Relaxed structures: Fd-3m C(110) on F-43m BN(110)

2 cells of C(110) on 2 of BN(110), with [1-12] along [1-1-2]; the film is strained by +1.5% and +1.5% in the plane and −0.1% along its normal. The learned potential PET-MAD placed the film on the substrate, for up to three pairs of terminations. DFT then relaxed up to 6 Å on each side of the interface, with the rest of the substrate held and the rest of the film rigid, and the same atoms of each slab alone.

The interface (B22C44H4N22), relaxed in r2SCAN+rVV10:
92
Lattice="2.5531 3.6106 0 -2.5531 3.6106 0 0 0 40.96" pbc="T T F"
N -1.277 2.765 6.761
N 1.276 2.765 6.761
B 0 3.421 6.98
B 0 7.031 6.98
N 0 0.923 8.002
N 0 4.534 8.002
B -1.277 5.412 7.984
B 1.276 5.412 7.984
N -1.277 2.706 9.309
N 1.276 2.706 9.309
B 0 3.607 9.325
B 0 7.217 9.325
N 0 0.903 10.577
B -1.277 1.805 10.577
B 1.277 1.805 10.577
N 0 4.513 10.577
B 0 0 11.854
N -1.276 2.708 11.854
N 1.276 2.708 11.854
B 0 3.611 11.854
N 0 0.903 13.13
B -1.277 1.805 13.13
B 1.277 1.805 13.13
N 0 4.513 13.13
B 0 0 14.407
N -1.276 2.708 14.407
N 1.276 2.708 14.407
B 0 3.611 14.407
N 0 0.903 15.683
B -1.277 1.805 15.683
B 1.276 1.805 15.683
N 0 4.513 15.683
B -0.001 0.003 16.958
N -1.278 2.712 16.962
N 1.277 2.711 16.963
B -0.001 3.613 16.958
N 0.002 0.902 18.224
B -1.274 1.801 18.235
N 0.004 4.512 18.224
B -1.273 5.409 18.235
B 0.008 0.027 19.512
N -1.269 2.713 19.517
N 1.285 2.713 19.516
B 0.008 3.637 19.512
C 0.006 0.992 20.793
C -1.271 1.877 20.797
C 1.282 1.877 20.796
C 0.006 4.603 20.794
C 0 0.098 22.045
C -1.276 2.81 22.035
C 1.277 2.809 22.035
C 0.001 3.709 22.046
C 0.001 0.996 23.301
C -1.277 1.898 23.296
C 1.277 1.899 23.296
C 0 4.605 23.301
C -0.002 0.097 24.555
C -1.279 2.804 24.555
C 1.274 2.804 24.555
C -0.002 3.707 24.555
C -0.002 0.999 25.813
C -1.279 1.902 25.813
C 1.274 1.902 25.813
C -0.002 4.61 25.813
C -0.002 0.097 27.07
C -1.279 2.804 27.07
C 1.274 2.804 27.07
C -0.002 3.707 27.07
C -0.002 0.999 28.327
C -1.279 1.902 28.327
C 1.274 1.902 28.327
C -0.002 4.61 28.327
C -0.002 0.097 29.584
C -1.279 2.804 29.584
C 1.274 2.804 29.584
C -0.002 3.707 29.584
C -0.003 0.998 30.836
C -1.279 1.902 30.836
C 1.274 1.902 30.836
C -0.002 4.609 30.836
C -0.003 0.092 32.09
C -1.279 2.808 32.09
C 1.274 2.808 32.09
C -0.003 3.703 32.09
C -0.002 1.022 33.311
C -1.279 1.88 33.311
C 1.274 1.88 33.311
C -0.002 4.633 33.311
H 0 0.429 34.229
H -1.279 2.475 34.227
H 1.274 2.475 34.227
H 0 4.039 34.229

The strained slab of Fd-3m C(110) alone (C44H4), relaxed in r2SCAN+rVV10:
48
Lattice="2.5531 3.6106 0 -2.5531 3.6106 0 0 0 26.88" pbc="T T F"
C 0.002 1.124 6.817
C 0.002 4.734 6.817
C -1.275 5.407 6.811
C 1.278 5.407 6.811
C 0.002 0.069 7.851
C -1.275 2.848 7.852
C 1.278 2.849 7.852
C 0.002 3.679 7.851
C 0.002 1.012 9.147
C -1.275 1.908 9.147
C 1.278 1.908 9.147
C 0.002 4.622 9.147
C 0.002 0.105 10.397
C -1.275 2.813 10.397
C 1.278 2.813 10.397
C 0.002 3.716 10.397
C 0.002 1.008 11.654
C -1.275 1.911 11.654
C 1.278 1.911 11.654
C 0.002 4.619 11.654
C 0.002 0.105 12.912
C -1.275 2.813 12.912
C 1.278 2.813 12.912
C 0.002 3.716 12.912
C 0.002 1.008 14.169
C -1.275 1.911 14.169
C 1.278 1.911 14.169
C 0.002 4.619 14.169
C 0.002 0.105 15.426
C -1.275 2.813 15.426
C 1.278 2.813 15.426
C 0.002 3.716 15.426
C 0.002 1.007 16.677
C -1.275 1.911 16.677
C 1.278 1.911 16.677
C 0.002 4.618 16.677
C 0.002 0.101 17.932
C -1.275 2.817 17.932
C 1.278 2.817 17.932
C 0.002 3.712 17.932
C 0.002 1.031 19.153
C -1.275 1.888 19.153
C 1.278 1.889 19.153
C 0.002 4.642 19.153
H 0.004 0.437 20.071
H -1.275 2.484 20.069
H 1.278 2.484 20.069
H 0.004 4.048 20.071
